Relaxed crystal structures

CaSO4·2H2O (C2/c), relaxed in r2SCAN:
{"group": "I2/c", "cell": {"a": 5.676, "b": 15.09, "c": 6.469, "beta": 118.28}, "sites": [["Ca", "4e", 0.5, 0.0811, 0.25], ["S", "4e", 0, 0.0774, 0.75], ["O", "8f", 0.9654, 0.1329, 0.5483], ["O", "8f", 0.7572, 0.0218, 0.6648], ["O", "8f", 0.3862, 0.1828, 0.4647], ["H", "8f", 0.253, 0.1626, 0.5088], ["H", "8f", 0.4075, 0.246, 0.4965]]}

CaH4P2O8 (P-1), relaxed in PBE0:
{"group": "P-1", "cell": {"a": 5.546, "b": 7.724, "c": 8.337, "alpha": 111.13, "beta": 108.55, "gamma": 93.8}, "sites": [["Ca", "2i", 0.1892, 0.8172, 0.4191], ["H", "1a", 0, 0, 0], ["H", "1h", 0.5, 0.5, 0.5], ["H", "2i", 0.1465, 0.6433, 0.7783], ["H", "2i", 0.2423, 0.4856, 0.0063], ["H", "2i", 0.4075, 0.1768, 0.0592], ["P", "2i", 0.1744, 0.2311, 0.3136], ["P", "2i", 0.4781, 0.2434, 0.8411], ["O", "2i", 0.0466, 0.1031, 0.3761], ["O", "2i", 0.0282, 0.402, 0.3169], ["O", "2i", 0.1693, 0.1293, 0.1164], ["O", "2i", 0.2286, 0.3156, 0.8147], ["O", "2i", 0.2841, 0.6035, 0.1206], ["O", "2i", 0.4429, 0.7878, 0.9732], ["O", "2i", 0.4554, 0.3311, 0.4446], ["O", "2i", 0.5149, 0.9232, 0.3196]]}

CaSi2B2O8 (Pnma), relaxed in PBE0:
{"group": "Pnam", "cell": {"a": 8.072, "b": 8.777, "c": 7.735}, "sites": [["Ca", "4c", 0.3874, 0.0761, 0.25], ["B", "8d", 0.2599, 0.4184, 0.4206], ["Si", "8d", 0.0545, 0.1921, 0.9448], ["O", "8d", 0.1927, 0.0666, 0.9968], ["O", "8d", 0.1281, 0.364, 0.9589], ["O", "8d", 0.4001, 0.3134, 0.0776], ["O", "4c", 0.5111, 0.6649, 0.25], ["O", "4c", 0.186, 0.4277, 0.25]]}

Li2Ca(SO4)2 (C2/c), relaxed in r2SCAN:
{"group": "C2/c", "cell": {"a": 10.221, "b": 8.033, "c": 8.094, "beta": 111.81}, "sites": [["Ca", "4e", 0, 0.954, 0.25], ["Li", "8f", 0.1118, 0.375, 0.5143], ["S", "8f", 0.1764, 0.2412, 0.1881], ["O", "8f", 0.1215, 0.0984, 0.0661], ["O", "8f", 0.1443, 0.2038, 0.3494], ["O", "8f", 0.3314, 0.2536, 0.2466], ["O", "8f", 0.1062, 0.3956, 0.1021]]}

CaAl2Si2O8 (P-3c1), relaxed in PBE0:
{"group": "P-3c1", "cell": {"a": 5.112, "c": 14.786}, "sites": [["Ca", "2b", 0, 0, 0], ["Si", "4d", "1/3", "2/3", 0.1364], ["Al", "4d", "1/3", "2/3", 0.3584], ["O", "4d", "1/3", "2/3", 0.2434], ["O", "12g", 0.3781, 0.9865, 0.0973]]}

CaSO4·2H2O (C2/c), relaxed in r2SCAN:
{"group": "C2/c", "cell": {"a": 5.633, "b": 15.339, "c": 6.4, "beta": 117.32}, "sites": [["Ca", "4e", 0.5, 0.0742, 0.25], ["S", "4e", 0, 0.0808, 0.75], ["O", "8f", 0.9826, 0.1345, 0.5514], ["O", "8f", 0.7579, 0.0247, 0.6566], ["O", "8f", 0.429, 0.1834, 0.4679], ["H", "8f", 0.3015, 0.1728, 0.5276], ["H", "8f", 0.4703, 0.2452, 0.4753]]}

Ca(OH)F (P21/m), relaxed in PBE0:
{"group": "P2_1/m", "cell": {"a": 6.044, "b": 3.665, "c": 4.399, "beta": 108.82}, "sites": [["Ca", "2e", 0.2183, 0.25, 0.3345], ["F", "2e", 0.0483, 0.25, 0.758], ["O", "2e", 0.5686, 0.25, 0.7629], ["H", "2e", 0.5723, 0.25, 0.9822]]}

Ca(OH)F (P213), relaxed in PBE0:
{"group": "P2_13", "cell": {"a": 5.707}, "sites": [["Ca", "4a", 0.0018, 0.0018, 0.0018], ["O", "4a", 0.3595, 0.3595, 0.3595], ["H", "4a", 0.4575, 0.4575, 0.4575], ["F", "4a", 0.6388, 0.6388, 0.6388]]}

Ca(OH)F (P213), relaxed in r2SCAN:
{"group": "P2_13", "cell": {"a": 5.684}, "sites": [["Ca", "4a", 0.0027, 0.0027, 0.0027], ["O", "4a", 0.3581, 0.3581, 0.3581], ["H", "4a", 0.4569, 0.4569, 0.4569], ["F", "4a", 0.639, 0.639, 0.639]]}

Ca(OH)F (P21/m), relaxed in r2SCAN:
{"group": "P2_1/m", "cell": {"a": 6.016, "b": 3.644, "c": 4.373, "beta": 108.95}, "sites": [["Ca", "2e", 0.2176, 0.25, 0.335], ["F", "2e", 0.0493, 0.25, 0.7587], ["O", "2e", 0.5684, 0.25, 0.766], ["H", "2e", 0.574, 0.25, 0.9881]]}

Ca(OH)F (Pnma), relaxed in r2SCAN:
{"group": "Pbnm", "cell": {"a": 5.101, "b": 11.147, "c": 3.577}, "sites": [["Ca", "4c", 0.0572, 0.8654, 0.25], ["F", "4c", 0.6883, 0.1939, 0.25], ["O", "4c", 0.1932, 0.0644, 0.25], ["H", "4c", 0.376, 0.0865, 0.25]]}
